Relaxed structures from a DFT study of an adlayer of acac on Al/Ni-terminated NiAl(110)

They can include metastable forms and reference structures, such as a clean host or a free molecule. Learned potentials proposed many of the starting structures, and made any amorphous part.

A slab (Al56C40H56Ni56O16), relaxed in rev-vdW-DF2 with the first 56 atoms held:
224
Lattice="14.112 0 0 -4.704 11.6418 0 0 0 27.5" pbc="T T F"
Ni 0 0 6
Ni 7.056 0 6
Al 4.704 0.832 6
Al 11.76 0.832 6
Ni 2.352 1.663 6
Ni 9.408 1.663 6
Al 0 2.495 6
Al 7.056 2.495 6
Ni 4.704 3.326 6
Ni 11.76 3.326 6
Al 2.352 4.158 6
Al 9.408 4.158 6
Ni 0 4.989 6
Ni 7.056 4.989 6
Al -2.352 5.821 6
Al 4.704 5.821 6
Ni 2.352 6.652 6
Ni 9.408 6.652 6
Al 0 7.484 6
Al 7.056 7.484 6
Ni -2.352 8.316 6
Ni 4.704 8.316 6
Al 2.352 9.147 6
Al 9.408 9.147 6
Ni 0 9.979 6
Ni 7.056 9.979 6
Al -2.352 10.81 6
Al 4.704 10.81 6
Ni 3.528 0 8.037
Ni 10.584 0 8.037
Al 1.176 0.832 8.037
Al 8.232 0.832 8.037
Ni 5.88 1.663 8.037
Ni 12.936 1.663 8.037
Al 3.528 2.495 8.037
Al 10.584 2.495 8.037
Ni 1.176 3.326 8.037
Ni 8.232 3.326 8.037
Al -1.176 4.158 8.037
Al 5.88 4.158 8.037
Ni 3.528 4.989 8.037
Ni 10.584 4.989 8.037
Al 1.176 5.821 8.037
Al 8.232 5.821 8.037
Ni -1.176 6.652 8.037
Ni 5.88 6.652 8.037
Al 3.528 7.484 8.037
Al 10.584 7.484 8.037
Ni 1.176 8.316 8.037
Ni 8.232 8.316 8.037
Al -1.176 9.147 8.037
Al 5.88 9.147 8.037
Ni -3.528 9.979 8.037
Ni 3.528 9.979 8.037
Al 1.176 10.81 8.037
Al 8.232 10.81 8.037
Ni -2.359 8.329 9.929
Ni 9.391 1.638 9.954
Al 0.002 2.509 10.01
Ni 11.752 3.309 10.02
Al 2.38 4.173 10.028
Ni 7.111 4.929 10.047
Al -2.344 5.847 9.982
Al 4.717 5.818 10.011
Al 7.05 7.401 10.001
Ni 4.741 8.305 9.998
Ni 7.095 9.909 9.974
Ni 0.005 9.99 10.033
Ni 2.409 11.617 10.041
Ni 14.078 0.031 10.065
Al 4.702 0.776 10.087
Al 11.71 0.795 10.087
Ni 2.321 1.668 10.087
Al 7.077 2.467 10.096
Ni 4.696 3.214 10.122
Al 9.421 4.122 10.074
Ni -0.004 5.032 10.121
Ni 2.381 6.662 10.116
Ni 9.466 6.695 10.133
Al 0.038 7.488 10.077
Al 2.415 9.14 10.109
Al -2.366 10.84 10.114
Al 9.457 9.208 10.207
Al 4.746 10.768 10.222
Ni 1.233 3.284 11.838
Ni 12.88 1.832 11.884
Ni 10.783 4.864 11.882
Ni 3.707 4.951 11.885
Ni -1.291 6.627 11.934
Ni 8.109 8.206 11.896
Ni 5.94 1.456 12.029
Ni 5.977 6.335 11.957
Ni 1.091 8.595 11.977
Al -1.291 9.014 11.972
Al 8.363 0.95 12.098
Ni 8.2 3.474 12.064
Al 5.891 3.96 12.145
Al 5.866 8.843 12.125
Al 1.318 6.018 12.217
Ni 10.613 8.069 12.209
Ni 6.885 11.036 12.156
Ni -0.648 11.323 12.23
Al 3.438 2.168 12.28
Al -1.029 4.2 12.264
Al 8.432 5.927 12.303
Ni 3.04 10.246 12.25
Al 0.617 0.498 12.365
O 9.978 1.213 13.045
O 2.134 1.02 13.261
Al 10.838 2.834 13.256
O 0.665 4.606 13.364
O -4.192 10.572 13.361
O 4.662 8.506 13.517
Al 1.243 10.992 13.487
O 3.837 3.355 13.631
Al 4.08 6.687 13.621
C -3.159 9.558 13.568
Al 8.257 9.847 13.593
C -1.815 10.31 13.592
C 5.647 11.533 13.593
Al 10.954 6.255 13.706
C 4.265 10.918 13.697
O 2.188 6.626 13.807
C 2.99 0.086 13.899
O 9.118 3.385 13.905
C 3.878 9.576 14
H -0.473 6.91 14.149
O 9.099 6.203 14.207
H -1.165 9.784 14.307
H 3.724 11.564 14.414
H 6.62 6.029 14.614
H 6.767 4.197 14.713
C 1.028 4.714 14.78
H 6.853 2.456 14.923
C 3.378 3.48 14.908
H 0.501 8.177 14.925
C 10.786 0.046 15.047
O 11.513 2.82 14.966
C 1.411 6.239 15.001
C 0.184 7.128 15.011
C -3.294 9.037 15.003
C 8.692 3.384 15.137
H 11.806 0.431 15.161
H -2.42 8.418 15.238
H 9.925 8.429 15.165
O 0.906 10.599 15.237
C 3.22 0.497 15.332
C 7.242 3.411 15.317
C 2.169 3.901 15.293
H -1.081 4.813 15.303
H 6.898 7.616 15.27
O 11.439 6.12 15.448
C 8.56 6.32 15.417
O 4.359 6.364 15.369
C 7.111 6.549 15.449
C 3.4 9.279 15.389
O 8.022 9.626 15.363
O 0.038 0.713 15.521
H 2.53 1.319 15.538
H -0.305 3.214 15.484
H 2.593 8.547 15.452
H 6.006 10.702 15.516
H 10.066 0.697 15.57
H 4.236 0.818 15.552
C -0.169 4.296 15.604
H 5.077 2.409 15.728
H -3.335 9.877 15.718
H -0.397 6.982 15.928
H 4.267 8.858 15.928
H 3.108 10.194 15.895
C 4.377 3.203 15.993
H -1.729 11.311 16.007
C 10.899 2.926 16.109
O 7.722 0.791 16.159
C 9.557 3.243 16.224
H 4.949 4.125 16.161
C 2.171 6.402 16.282
H -1.011 9.294 16.348
H 6.969 3.513 16.372
H 2.07 3.852 16.379
H 6.656 6.25 16.398
C 3.514 6.407 16.404
C 0.761 10.542 16.535
C 10.741 6.211 16.558
C 9.359 6.329 16.565
C 8.018 9.922 16.64
C 0.063 0.382 16.713
H 0.023 4.522 16.666
H 3.877 2.933 16.934
H 6.114 9.029 17.038
C -0.248 9.558 17.083
H 9.118 3.294 17.217
H 1.564 6.452 17.188
C 7.289 0.479 17.282
H 1.218 2.123 17.271
C 11.674 2.573 17.344
H 12.675 3.018 17.335
C 8.727 10.918 17.274
H 11.811 1.478 17.369
H 0.275 8.633 17.377
H 8.854 6.399 17.528
C 7.114 9.071 17.496
C 1.47 11.248 17.488
H 7.481 8.039 17.561
C 0.871 1.189 17.725
C 11.541 6.248 17.822
C 4.175 6.499 17.752
H 4.777 7.418 17.832
H -1.865 5.404 17.857
H 4.861 5.649 17.902
H -1.967 7.172 17.857
H -0.736 9.969 17.979
H 1.747 0.603 18.05
H 11.137 2.879 18.252
H 9.065 1.042 18.36
H 8.655 10.91 18.364
C 7.979 1.027 18.525
H 7.023 9.479 18.51
H 1.188 11.048 18.522
H 0.275 1.406 18.625
H 3.433 6.495 18.561
H 7.652 2.067 18.694
H 10.897 6.22 18.71
H 7.746 0.448 19.427

A slab (Al56C40H56Ni56O16), relaxed in rev-vdW-DF2 with the first 56 atoms held:
224
Lattice="14.112 0 0 -4.704 11.6418 0 0 0 27.5" pbc="T T F"
Ni 0 0 6
Ni 7.056 0 6
Al 4.704 0.832 6
Al 11.76 0.832 6
Ni 2.352 1.663 6
Ni 9.408 1.663 6
Al 0 2.495 6
Al 7.056 2.495 6
Ni 4.704 3.326 6
Ni 11.76 3.326 6
Al 2.352 4.158 6
Al 9.408 4.158 6
Ni 0 4.989 6
Ni 7.056 4.989 6
Al -2.352 5.821 6
Al 4.704 5.821 6
Ni 2.352 6.652 6
Ni 9.408 6.652 6
Al 0 7.484 6
Al 7.056 7.484 6
Ni -2.352 8.316 6
Ni 4.704 8.316 6
Al 2.352 9.147 6
Al 9.408 9.147 6
Ni 0 9.979 6
Ni 7.056 9.979 6
Al -2.352 10.81 6
Al 4.704 10.81 6
Ni 3.528 0 8.037
Ni 10.584 0 8.037
Al 1.176 0.832 8.037
Al 8.232 0.832 8.037
Ni 5.88 1.663 8.037
Ni 12.936 1.663 8.037
Al 3.528 2.495 8.037
Al 10.584 2.495 8.037
Ni 1.176 3.326 8.037
Ni 8.232 3.326 8.037
Al -1.176 4.158 8.037
Al 5.88 4.158 8.037
Ni 3.528 4.989 8.037
Ni 10.584 4.989 8.037
Al 1.176 5.821 8.037
Al 8.232 5.821 8.037
Ni -1.176 6.652 8.037
Ni 5.88 6.652 8.037
Al 3.528 7.484 8.037
Al 10.584 7.484 8.037
Ni 1.176 8.316 8.037
Ni 8.232 8.316 8.037
Al -1.176 9.147 8.037
Al 5.88 9.147 8.037
Ni -3.528 9.979 8.037
Ni 3.528 9.979 8.037
Al 1.176 10.81 8.037
Al 8.232 10.81 8.037
Al 4.691 0.803 10.04
Al 11.748 0.785 10.049
Ni 2.322 1.673 10.041
Al -0.052 2.464 9.993
Al 7.014 2.475 9.983
Al 2.34 4.169 10.031
Al 9.399 4.17 10.02
Ni 0.001 5.006 9.988
Ni 7.059 5.011 9.986
Al -2.347 5.821 9.975
Al 4.71 5.831 9.974
Al 7.073 7.511 10.046
Ni 0.06 9.957 10.037
Ni 7.102 9.954 10.042
Ni 9.385 1.673 10.057
Ni 11.665 3.239 10.127
Ni 4.612 3.256 10.119
Ni 2.39 6.678 10.089
Ni 9.445 6.674 10.091
Al 0.018 7.512 10.052
Al 2.425 9.175 10.092
Al 9.469 9.166 10.082
Ni -4.663 11.591 10.054
Ni 2.379 11.599 10.066
Ni -2.335 8.335 10.207
Ni 4.727 8.343 10.209
Al -2.28 10.81 10.197
Al 4.762 10.817 10.165
Ni 1.053 3.296 11.815
Ni 8.126 3.308 11.808
Ni 5.897 1.65 11.926
Ni 12.924 1.6 11.944
Ni 3.628 5.09 11.858
Ni 10.671 5.073 11.857
Ni -1.229 6.59 11.892
Ni 5.84 6.598 11.896
Al -1.202 4.133 12.026
Al 5.863 4.147 12.024
Al 1.095 5.885 12.047
Ni 1.335 8.314 11.959
Ni 8.368 8.309 11.959
Al 1.057 0.831 12.119
Al 8.118 0.845 12.121
Al 8.153 5.879 12.052
Ni -0.475 11.34 12.143
Ni 6.415 11.33 12.134
Ni -3.533 9.948 12.171
Ni 3.607 9.972 12.189
Al 3.579 2.474 12.348
Al 10.619 2.47 12.373
Al -0.993 8.997 12.355
Al 6.061 8.969 12.404
Al 3.563 7.435 12.675
Al 10.611 7.432 12.661
Al 8.434 10.608 13.137
O 2.473 1.246 13.205
Al 1.456 10.539 13.201
O 9.488 1.272 13.268
O 1.685 4.67 13.35
O 8.743 4.667 13.362
C 3.135 0.056 13.74
C 10.151 0.083 13.796
O 4.078 3.288 13.983
O 11.141 3.293 13.999
C -2.71 10.696 13.958
C 4.332 10.704 14.021
H 8.068 6.822 14.245
O -1.235 8.867 14.242
H 1.025 6.828 14.262
O 5.826 8.883 14.298
H -0.56 5.38 14.544
O 3.64 7.027 14.498
O 10.689 7.008 14.482
C 8.411 4.343 14.601
C 1.356 4.355 14.593
H 6.495 5.367 14.554
H -3.463 11.217 14.571
H 3.568 11.211 14.632
H -0.574 3.599 14.732
H 6.48 3.586 14.725
C -2.191 9.578 14.711
C 4.874 9.592 14.772
H 4.649 1.041 14.948
H 11.697 1.061 14.968
C -0.048 4.527 15.017
C 7.005 4.511 15.022
H 1.309 8.331 15.032
H 8.373 8.338 14.984
O 1.484 10.507 15.028
O 8.517 10.548 14.969
C 3.736 0.452 15.07
C 10.783 0.478 15.11
C 3.604 3.457 15.183
C 10.664 3.462 15.198
C 1.373 7.251 15.213
C 8.422 7.26 15.187
O 0.473 1.509 15.537
C 2.299 3.849 15.462
C 9.351 3.837 15.473
C 2.795 6.91 15.492
C 9.84 6.907 15.474
H 2.977 1.026 15.632
O 7.517 1.48 15.591
H 10.037 1.059 15.682
H -0.72 11.212 15.659
H 6.331 11.24 15.7
H 0.677 6.972 16.01
H 7.722 7.003 15.987
H 5.317 2.522 16.107
H 12.371 2.532 16.135
H -0.119 4.644 16.104
H 6.93 4.618 16.109
H -3.721 9.232 16.126
C -2.634 9.368 16.108
H 3.357 9.227 16.197
C 4.441 9.386 16.174
C 1.338 10.611 16.326
C 8.409 10.636 16.271
C 4.504 3.208 16.356
C 11.566 3.231 16.372
H -0.129 9.009 16.401
H 6.956 9.022 16.373
H 1.993 3.79 16.501
H 9.041 3.77 16.51
H -2.137 8.505 16.553
H 4.954 8.535 16.624
C 0.247 1.159 16.709
H 4.941 4.162 16.682
H 12.016 4.188 16.672
H -2.448 10.288 16.687
H 4.61 10.314 16.745
C 7.278 1.139 16.764
C 3.125 6.556 16.798
C 10.16 6.562 16.785
O -1.566 6.476 16.874
O 5.513 6.476 16.865
C 7.663 9.549 17.013
C 0.574 9.527 17.053
C 1.847 11.608 17.134
C 8.939 11.623 17.08
H 3.926 2.804 17.199
H 10.989 2.854 17.229
C 4.4 6.327 17.412
C 11.428 6.335 17.413
H 9.289 6.451 17.437
H 1.275 8.772 17.447
H 8.376 8.804 17.404
H 2.26 6.436 17.455
H 7.414 3.045 17.789
H 0.385 3.058 17.751
C 0.731 2.021 17.877
H 1.832 2.033 17.886
C 7.758 2.009 17.926
H 8.859 2.021 17.937
H 0.039 9.955 17.912
H 7.135 9.978 17.876
H 8.762 11.479 18.146
H 1.646 11.478 18.199
H 0.382 1.647 18.848
H 7.406 1.645 18.899
C 4.365 5.919 18.884
C 11.377 5.943 18.887
H 3.469 5.338 19.145
H 5.27 5.348 19.127
H -1.828 5.382 19.148
H 10.482 5.356 19.142
H 4.367 6.83 19.507
H -2.751 6.859 19.502

A slab (Al56C40H56Ni56O16), relaxed in rev-vdW-DF2 with the first 56 atoms held:
224
Lattice="14.112 0 0 -4.704 11.6418 0 0 0 27.5" pbc="T T F"
Ni 0 0 6
Ni 7.056 0 6
Al 4.704 0.832 6
Al 11.76 0.832 6
Ni 2.352 1.663 6
Ni 9.408 1.663 6
Al 0 2.495 6
Al 7.056 2.495 6
Ni 4.704 3.326 6
Ni 11.76 3.326 6
Al 2.352 4.158 6
Al 9.408 4.158 6
Ni 0 4.989 6
Ni 7.056 4.989 6
Al -2.352 5.821 6
Al 4.704 5.821 6
Ni 2.352 6.652 6
Ni 9.408 6.652 6
Al 0 7.484 6
Al 7.056 7.484 6
Ni -2.352 8.316 6
Ni 4.704 8.316 6
Al 2.352 9.147 6
Al 9.408 9.147 6
Ni 0 9.979 6
Ni 7.056 9.979 6
Al -2.352 10.81 6
Al 4.704 10.81 6
Ni 3.528 0 8.037
Ni 10.584 0 8.037
Al 1.176 0.832 8.037
Al 8.232 0.832 8.037
Ni 5.88 1.663 8.037
Ni 12.936 1.663 8.037
Al 3.528 2.495 8.037
Al 10.584 2.495 8.037
Ni 1.176 3.326 8.037
Ni 8.232 3.326 8.037
Al -1.176 4.158 8.037
Al 5.88 4.158 8.037
Ni 3.528 4.989 8.037
Ni 10.584 4.989 8.037
Al 1.176 5.821 8.037
Al 8.232 5.821 8.037
Ni -1.176 6.652 8.037
Ni 5.88 6.652 8.037
Al 3.528 7.484 8.037
Al 10.584 7.484 8.037
Ni 1.176 8.316 8.037
Ni 8.232 8.316 8.037
Al -1.176 9.147 8.037
Al 5.88 9.147 8.037
Ni -3.528 9.979 8.037
Ni 3.528 9.979 8.037
Al 1.176 10.81 8.037
Al 8.232 10.81 8.037
Ni 2.309 1.627 9.926
Ni 9.365 1.627 9.926
Ni 4.655 3.277 9.983
Ni 11.711 3.277 9.983
Al 4.691 5.834 10.012
Al 11.747 5.834 10.012
Al 0.008 7.473 10.019
Al 7.064 7.473 10.019
Ni -2.326 8.321 9.957
Ni 4.73 8.321 9.957
Ni 0.03 9.982 9.969
Ni 7.086 9.982 9.968
Ni -0.003 0.016 10.084
Ni 7.053 0.016 10.084
Al 4.646 0.809 10.138
Al 11.702 0.809 10.138
Al -0.001 2.544 10.083
Al 7.055 2.544 10.083
Al 2.329 4.122 10.118
Al 9.385 4.122 10.118
Ni -0.01 5.005 10.05
Ni 7.046 5.005 10.051
Ni 2.395 6.71 10.081
Ni 9.451 6.71 10.081
Al 2.429 9.183 10.233
Al 9.485 9.183 10.233
Al -2.323 10.805 10.218
Al 4.732 10.805 10.218
Ni 3.557 5.033 11.936
Ni 10.612 5.032 11.937
Ni -1.104 6.463 11.94
Ni 5.952 6.464 11.94
Ni 0.866 8.558 11.937
Ni 7.922 8.558 11.937
Al 1.226 1.101 12.04
Al 8.282 1.101 12.04
Ni 5.944 1.594 11.96
Ni 13 1.594 11.96
Ni 0.927 3.793 12.104
Ni 7.984 3.793 12.105
Al -1.415 4.016 12.076
Al 5.642 4.016 12.076
Al -1.455 8.892 12.136
Al 5.6 8.892 12.137
Al 1.354 6.21 12.221
Al 8.41 6.21 12.221
Ni -0.436 11.054 12.242
Ni 6.619 11.054 12.242
Ni 2.438 10.605 12.436
Ni 9.495 10.604 12.436
O 2.669 1.477 13.134
O 9.725 1.476 13.135
Al 3.174 3.225 13.448
O -2.759 8.689 13.441
O 4.296 8.69 13.441
Al 10.23 3.223 13.451
C 2.98 0.083 13.605
C 10.036 0.082 13.605
Al 4.087 6.789 13.562
Al 11.143 6.789 13.561
C -3.151 11.142 13.711
C 3.904 11.142 13.711
Al 0.769 9.882 13.872
Al 7.826 9.882 13.872
O 1.432 3.655 14.048
O 8.489 3.655 14.05
O 2.205 6.681 14.014
O 9.261 6.681 14.015
C -3.511 9.763 14.004
C 3.543 9.764 14.005
H -0.186 5.773 14.36
H 6.869 5.775 14.36
H 1.036 0.112 14.478
H 8.092 0.113 14.478
H -0.863 2.343 14.562
H 6.193 2.342 14.56
H -1.073 4.078 14.815
H 5.984 4.078 14.816
C 3.435 0.198 15.052
C 10.491 0.195 15.052
H -0.216 7.361 15.063
H 6.841 7.362 15.067
H 4.435 0.641 15.164
H 11.491 0.639 15.164
C -0.571 3.189 15.222
O 3.765 3.181 15.197
C 6.485 3.187 15.222
O 10.821 3.177 15.199
C 0.885 3.319 15.193
C 7.942 3.317 15.195
C 0.199 6.354 15.219
C 1.659 6.399 15.2
C 7.255 6.354 15.22
C 8.715 6.398 15.2
O -2.52 6.477 15.334
O 4.536 6.479 15.336
C -3.711 9.446 15.472
C 3.344 9.447 15.473
H -1.267 10.844 15.501
H 5.789 10.84 15.499
H 2.695 0.789 15.62
H 9.751 0.785 15.622
O 0.537 9.568 15.611
O 7.597 9.569 15.612
H 2.772 8.536 15.668
H 9.83 8.535 15.667
H -2.699 9.3 15.89
H 4.355 9.301 15.892
H 2.881 10.285 15.993
H 9.939 10.283 15.993
H -0.94 2.978 16.226
H 6.115 2.974 16.225
H -0.183 5.94 16.155
H 6.873 5.938 16.155
O 6.654 0.516 16.334
O 13.714 0.517 16.332
C 1.676 3.05 16.31
C 3.065 3.001 16.281
C 8.731 3.045 16.311
C 10.12 2.995 16.282
C 2.417 6.17 16.338
C 9.474 6.167 16.338
C 3.806 6.191 16.377
C 10.863 6.187 16.375
H -1.243 8.237 16.832
H 5.815 8.242 16.833
C 0.369 9.644 16.904
C 7.429 9.646 16.905
H 1.166 2.815 17.24
H 8.221 2.809 17.241
H 1.878 5.907 17.248
H 8.935 5.903 17.247
H 11.208 1.548 17.408
H 4.153 1.557 17.41
C 6.371 0.12 17.475
C 13.433 0.121 17.474
C 3.808 2.599 17.521
C 10.863 2.589 17.522
H -1.639 5.306 17.505
H 5.417 5.317 17.511
C -0.432 8.526 17.509
C 6.627 8.529 17.51
H 0.209 7.64 17.645
H 7.266 7.642 17.645
H 4.7 3.219 17.678
H 11.754 3.209 17.682
C 4.51 5.918 17.674
C 11.568 5.91 17.671
C 0.861 10.606 17.764
C 7.922 10.608 17.764
H -2.228 6.848 18.15
H 4.823 6.859 18.152
H 10.219 2.648 18.41
H 3.165 2.66 18.409
H 3.847 5.393 18.374
H 10.905 5.385 18.37
H -0.842 8.811 18.487
H 6.219 8.814 18.488
H -0.382 1.942 18.604
H 6.675 1.944 18.599
H 0.972 0.798 18.664
H 8.019 0.788 18.675
C -0.127 0.875 18.681
C 6.921 0.875 18.683
H 0.623 10.438 18.815
H 7.685 10.441 18.815
H 6.542 0.494 19.64
H 13.617 0.488 19.639

A slab (Al56C40H56Ni56O16), relaxed in rev-vdW-DF2 with the first 56 atoms held:
224
Lattice="14.112 0 0 -4.704 11.6418 0 0 0 27.5" pbc="T T F"
Ni 0 0 6
Ni 7.056 0 6
Al 4.704 0.832 6
Al 11.76 0.832 6
Ni 2.352 1.663 6
Ni 9.408 1.663 6
Al 0 2.495 6
Al 7.056 2.495 6
Ni 4.704 3.326 6
Ni 11.76 3.326 6
Al 2.352 4.158 6
Al 9.408 4.158 6
Ni 0 4.989 6
Ni 7.056 4.989 6
Al -2.352 5.821 6
Al 4.704 5.821 6
Ni 2.352 6.652 6
Ni 9.408 6.652 6
Al 0 7.484 6
Al 7.056 7.484 6
Ni -2.352 8.316 6
Ni 4.704 8.316 6
Al 2.352 9.147 6
Al 9.408 9.147 6
Ni 0 9.979 6
Ni 7.056 9.979 6
Al -2.352 10.81 6
Al 4.704 10.81 6
Ni 3.528 0 8.037
Ni 10.584 0 8.037
Al 1.176 0.832 8.037
Al 8.232 0.832 8.037
Ni 5.88 1.663 8.037
Ni 12.936 1.663 8.037
Al 3.528 2.495 8.037
Al 10.584 2.495 8.037
Ni 1.176 3.326 8.037
Ni 8.232 3.326 8.037
Al -1.176 4.158 8.037
Al 5.88 4.158 8.037
Ni 3.528 4.989 8.037
Ni 10.584 4.989 8.037
Al 1.176 5.821 8.037
Al 8.232 5.821 8.037
Ni -1.176 6.652 8.037
Ni 5.88 6.652 8.037
Al 3.528 7.484 8.037
Al 10.584 7.484 8.037
Ni 1.176 8.316 8.037
Ni 8.232 8.316 8.037
Al -1.176 9.147 8.037
Al 5.88 9.147 8.037
Ni -3.528 9.979 8.037
Ni 3.528 9.979 8.037
Al 1.176 10.81 8.037
Al 8.232 10.81 8.037
Ni 2.322 1.611 9.943
Ni 9.361 1.638 9.928
Ni 4.667 3.294 9.971
Ni 11.71 3.287 9.991
Ni 7.046 4.966 10.04
Ni 0.005 5.052 10.045
Al -2.349 5.847 10.015
Al 4.702 5.834 10.008
Ni 2.399 6.678 10.043
Al 7.067 7.447 10.012
Ni -2.316 8.317 9.961
Ni 4.73 8.319 9.964
Ni -0.001 10.023 9.989
Ni 7.087 9.969 9.985
Ni 14.061 0.035 10.063
Al 4.679 0.843 10.092
Al 11.679 0.809 10.121
Al 7.045 2.51 10.109
Al 0.005 2.584 10.091
Al 2.333 4.11 10.13
Al 9.379 4.12 10.124
Ni 9.456 6.71 10.093
Al 0.039 7.535 10.056
Ni 2.377 11.64 10.064
Al 2.411 9.154 10.19
Al 9.479 9.182 10.208
Al -2.379 10.805 10.171
Al 4.726 10.795 10.258
Ni 12.946 1.645 11.927
Ni 3.576 5.041 11.924
Ni 10.614 5.049 11.923
Ni 5.995 6.389 11.933
Ni -1.064 6.54 11.934
Ni 7.97 8.476 11.927
Al 1.147 1.091 12.004
Ni 5.913 1.491 12.033
Ni 0.933 8.701 12.018
Al 8.297 1.069 12.075
Ni 7.952 3.72 12.111
Al 5.615 3.944 12.11
Ni 0.936 3.985 12.14
Al -1.401 4.075 12.074
Al 5.68 8.853 12.1
Al -1.423 9.019 12.14
Ni -0.862 11.348 12.089
Al 8.418 6.14 12.245
Al 1.432 6.346 12.237
Ni 6.719 11.048 12.249
Ni 2.922 10.39 12.329
Ni 9.363 10.604 12.389
O 9.787 1.464 13.114
O 2.424 1.591 13.225
Al 10.227 3.241 13.429
O -2.8 8.778 13.384
Al 0.93 10.802 13.417
Al 3.136 3.277 13.463
Al 11.166 6.869 13.499
C 10.205 0.109 13.642
C 2.732 0.189 13.643
Al 4.236 6.718 13.607
O 4.577 8.615 13.568
C -3.37 11.2 13.699
C 4.14 11.068 13.79
Al 7.777 9.772 13.874
O 9.311 6.637 14.042
O 2.35 6.736 14.003
C -3.627 9.792 13.956
O 8.474 3.572 14.068
O 1.444 3.835 14.084
C 3.801 9.693 14.068
H -0.09 5.833 14.428
H 8.267 0.028 14.52
H 0.764 0.12 14.464
H -0.832 2.518 14.482
H 6.997 5.603 14.502
H 6.295 2.159 14.609
H -0.028 7.52 14.773
H -1.068 4.211 14.921
H 5.951 3.836 15.014
C 3.153 0.263 15.092
C 10.673 0.355 15.069
H 11.672 0.809 15.13
H 4.091 0.808 15.226
O 3.771 3.202 15.195
C -0.551 3.291 15.233
C 7.987 3.252 15.243
C 0.901 3.44 15.216
O 10.852 3.352 15.162
C 1.77 6.505 15.187
C 0.312 6.55 15.167
H 6.906 7.198 15.193
O 1.101 10.9 15.235
C 6.552 2.969 15.325
C 7.381 6.216 15.336
C 8.837 6.357 15.255
O -2.416 6.666 15.259
O 4.639 6.316 15.366
C 10.29 9.445 15.419
H 2.439 8.723 15.496
C 3.337 9.345 15.46
H -1.447 10.895 15.483
H 9.932 0.976 15.593
H 9.722 8.533 15.602
O 7.513 9.513 15.613
H 5.979 11.049 15.611
H 2.352 0.753 15.673
H -0.683 9.095 15.667
H -2.814 9.291 15.838
H 4.154 8.769 15.923
H 9.825 10.273 15.952
H -0.118 6.355 16.15
H 3.192 10.247 16.054
H -0.913 2.963 16.206
O 13.683 0.525 16.349
H 6.26 2.662 16.333
C 3.076 3.039 16.288
C 1.689 3.129 16.323
C 10.201 3.217 16.281
H 7.061 5.794 16.294
C 2.487 6.241 16.343
C 8.816 3.174 16.358
C 3.872 6.14 16.406
C 9.654 6.266 16.377
C 11.035 6.439 16.354
C 0.752 10.54 16.435
C -0.198 9.379 16.607
O 7.905 0.575 16.946
H 5.793 8.194 16.87
C 7.397 9.602 16.912
H 0.371 8.511 16.975
H 1.175 2.872 17.247
H 1.91 6.054 17.249
H 8.358 2.953 17.317
H 9.171 6.046 17.329
H 4.175 1.558 17.375
H -0.969 9.614 17.357
C 13.411 0.095 17.482
H 11.414 1.952 17.481
C 3.822 2.596 17.512
C 11 2.974 17.527
C 6.6 8.497 17.546
H 11.844 3.67 17.612
H 5.44 5.25 17.583
H -1.469 5.694 17.581
C -2.291 6.427 17.631
C 1.214 11.104 17.614
H 4.715 3.209 17.684
C 4.535 5.857 17.723
H 7.24 7.616 17.708
C 7.06 0.311 17.816
H -1.828 7.414 17.794
C 7.922 10.562 17.757
H 4.84 6.795 18.211
H 3.182 2.633 18.404
H 10.369 3.051 18.422
H 3.848 5.339 18.404
H 11.185 6.188 18.493
H 6.183 8.807 18.513
H 0.711 10.756 18.519
H -0.394 1.908 18.62
H 0.947 0.75 18.687
C -0.152 0.838 18.697
H 7.703 10.386 18.811
C 7.241 0.895 19.215
H 6.801 1.908 19.235
H 8.313 0.99 19.436
H 13.583 0.451 19.653
H 6.745 0.304 19.997
